Relaxed crystal structures

Ta2Fe4AlSi (P4/mmm), relaxed in r2SCAN:
{"group": "P4/mmm", "cell": {"a": 4.172, "c": 5.787}, "sites": [["Fe", "4i", 0, 0.5, 0.2452], ["Ta", "1c", 0.5, 0.5, 0], ["Ta", "1b", 0, 0, 0.5], ["Al", "1d", 0.5, 0.5, 0.5], ["Si", "1a", 0, 0, 0]]}

YFe4Si2 (Pnnm), relaxed in PBEsol:
{"group": "Pnnm", "cell": {"a": 6.765, "b": 7.24, "c": 3.729}, "sites": [["Y", "2a", 0, 0, 0], ["Fe", "4g", 0.1474, 0.4027, 0], ["Fe", "4g", 0.4259, 0.1493, 0], ["Si", "4g", 0.2678, 0.7071, 0]]}

Sc2Fe3Si (P63/mmc), relaxed in PBEsol:
{"group": "P6_3/mmc", "cell": {"a": 4.914, "c": 7.763}, "sites": [["Sc", "4f", "1/3", "2/3", 0.0637], ["Fe", "6h", 0.828, 0.656, 0.25], ["Si", "2a", 0, 0, 0]]}

LuFe4Si2 (Pnnm), relaxed in r2SCAN:
{"group": "Pnnm", "cell": {"a": 6.516, "b": 7.474, "c": 3.942}, "sites": [["Lu", "2a", 0, 0, 0], ["Fe", "4g", 0.1481, 0.3828, 0], ["Fe", "4g", 0.4321, 0.153, 0], ["Si", "4g", 0.2548, 0.6915, 0]]}

LuFe4Si2 (Pnnm), no spin, relaxed in r2SCAN:
{"group": "Pnnm", "cell": {"a": 6.757, "b": 7.124, "c": 3.66}, "sites": [["Lu", "2a", 0, 0, 0], ["Fe", "4g", 0.1472, 0.4066, 0], ["Fe", "4g", 0.4295, 0.1484, 0], ["Si", "4g", 0.2684, 0.7067, 0]]}

Fe2AlB2 (Cmmm), relaxed in PBEsol:
{"group": "Cmmm", "cell": {"a": 2.891, "b": 10.997, "c": 2.792}, "sites": [["Al", "2a", 0, 0, 0], ["Fe", "4j", 0, 0.3536, 0.5], ["B", "4i", 0, 0.2059, 0]]}

LaFe2Si2 (I4/mmm), relaxed in PBEsol:
{"group": "I4/mmm", "cell": {"a": 4.008, "c": 9.787}, "sites": [["La", "2a", 0, 0, 0], ["Fe", "4d", 0, 0.5, 0.25], ["Si", "4e", 0, 0, 0.3566]]}

SrFe2Si2 (I4/mmm), relaxed in PBEsol:
{"group": "I4/mmm", "cell": {"a": 4.004, "c": 10.161}, "sites": [["Sr", "2a", 0, 0, 0], ["Fe", "4d", 0, 0.5, 0.25], ["Si", "4e", 0, 0, 0.3495]]}

CaFe2Si2 (I4/mmm), relaxed in r2SCAN:
{"group": "I4/mmm", "cell": {"a": 3.896, "c": 10.415}, "sites": [["Ca", "2a", 0, 0, 0], ["Fe", "4d", 0, 0.5, 0.25], ["Si", "4e", 0, 0, 0.3796]]}
